Relaxed surfaces of PtRhSi2 (P21/m)

Miller indices refer to the conventional cell with roughly a = 5.5 Å, b = 3.3 Å, c = 6.1 Å, beta = 90.3°. A slab's termination, or an adsorbate's site, needn't be the most stable one. Unless it was free, the lattice is the bulk crystal's, which may come from another functional.

A (011) slab with H added as an adsorbate (1 H, 6 Pt, 6 Rh and 12 Si atoms), relaxed in RPBE with the first 14 atoms held:
25
Lattice="5.4935 0 0 -0.0488 7.0889 0 0 0 22.4815" pbc="T T F"
Si 3.731 0.869 6.219
Si 4.518 4.403 6.238
Pt 0.084 2.318 6.909
Rh 2.775 5.879 6.875
Pt -0.009 6.462 7.034
Rh 2.858 2.911 7.074
Si 1.112 4.396 7.818
Si 1.809 0.833 7.881
Si 4.38 2.643 9.014
Si 3.671 6.255 9.033
Rh 2.733 4.175 9.845
Pt 5.464 0.641 9.98
Pt -0.02 4.685 10.001
Rh 2.711 1.151 10.136
Si 1.718 6.171 10.94
Si 1.064 2.68 10.952
Si 3.604 4.536 12.111
Si 4.353 0.978 12.205
Rh 2.564 2.452 12.888
Pt 5.408 5.997 12.866
Pt 5.349 3.064 13.002
Rh 2.612 6.588 13.068
Si 1.69 4.502 13.75
Si 0.908 0.966 13.908
H 0.51 1.002 15.359

A (011) slab with CO added as an adsorbate (1 C, 1 O, 6 Pt, 6 Rh and 12 Si atoms), relaxed in RPBE with the first 14 atoms held:
26
Lattice="5.4935 0 0 -0.0488 7.0889 0 0 0 22.4815" pbc="T T F"
Si 3.731 0.869 6.219
Si 4.518 4.403 6.238
Pt 0.084 2.318 6.909
Rh 2.775 5.879 6.875
Pt -0.009 6.462 7.034
Rh 2.858 2.911 7.074
Si 1.112 4.396 7.818
Si 1.809 0.833 7.881
Si 4.38 2.643 9.014
Si 3.671 6.255 9.033
Rh 2.733 4.175 9.845
Pt 5.464 0.641 9.98
Pt -0.02 4.685 10.001
Rh 2.711 1.151 10.136
Si 1.051 2.679 10.945
Si 1.755 6.156 11.024
Si 4.259 0.902 12.128
Si 3.621 4.484 12.08
Pt 5.437 5.936 12.82
Rh 2.563 2.386 12.891
Pt 5.334 3.004 13.068
Rh 2.68 6.514 13.501
Si 0.88 0.919 13.654
Si 1.677 4.401 13.774
C 3.282 6.721 15.322
O 3.635 6.827 16.418

A (011) slab with CO added as an adsorbate (1 C, 1 O, 6 Pt, 6 Rh and 12 Si atoms), relaxed in RPBE with the first 14 atoms held:
26
Lattice="5.4935 0 0 -0.0488 7.0889 0 0 0 22.4815" pbc="T T F"
Si 3.731 0.869 6.219
Si 4.518 4.403 6.238
Pt 0.084 2.318 6.909
Rh 2.775 5.879 6.875
Pt -0.009 6.462 7.034
Rh 2.858 2.911 7.074
Si 1.112 4.396 7.818
Si 1.809 0.833 7.881
Si 4.38 2.643 9.014
Si 3.671 6.255 9.033
Rh 2.733 4.175 9.845
Pt 5.464 0.641 9.98
Pt -0.02 4.685 10.001
Rh 2.711 1.151 10.136
Si 1.722 6.165 10.929
Si 1.064 2.688 10.962
Si 3.641 4.528 12.112
Si 4.369 0.975 12.156
Rh 2.599 2.449 12.871
Pt 5.413 6.002 12.938
Pt 5.369 3.031 13.073
Rh 2.631 6.594 13.054
Si 0.954 0.966 13.814
Si 1.684 4.502 13.777
C 2.013 4.451 15.605
O 2.223 4.415 16.744

A (011) slab (6 Pt, 6 Rh and 12 Si atoms), relaxed in RPBE with the first 14 atoms held:
24
Lattice="5.4935 0 0 -0.0488 7.0889 0 0 0 22.4815" pbc="T T F"
Si 3.731 0.869 6.219
Si 4.518 4.403 6.238
Pt 0.084 2.318 6.909
Rh 2.775 5.879 6.875
Pt -0.009 6.462 7.034
Rh 2.858 2.911 7.074
Si 1.112 4.396 7.818
Si 1.809 0.833 7.881
Si 4.38 2.643 9.014
Si 3.671 6.255 9.033
Rh 2.733 4.175 9.845
Pt 5.464 0.641 9.98
Pt -0.02 4.685 10.001
Rh 2.711 1.151 10.136
Si 1.726 6.162 10.946
Si 1.062 2.684 10.963
Si 3.635 4.501 12.098
Si 4.329 0.935 12.159
Rh 2.587 2.421 12.903
Pt 5.402 5.961 12.949
Pt 5.359 3.018 13.07
Rh 2.618 6.545 13.104
Si 0.925 0.933 13.737
Si 1.71 4.465 13.756
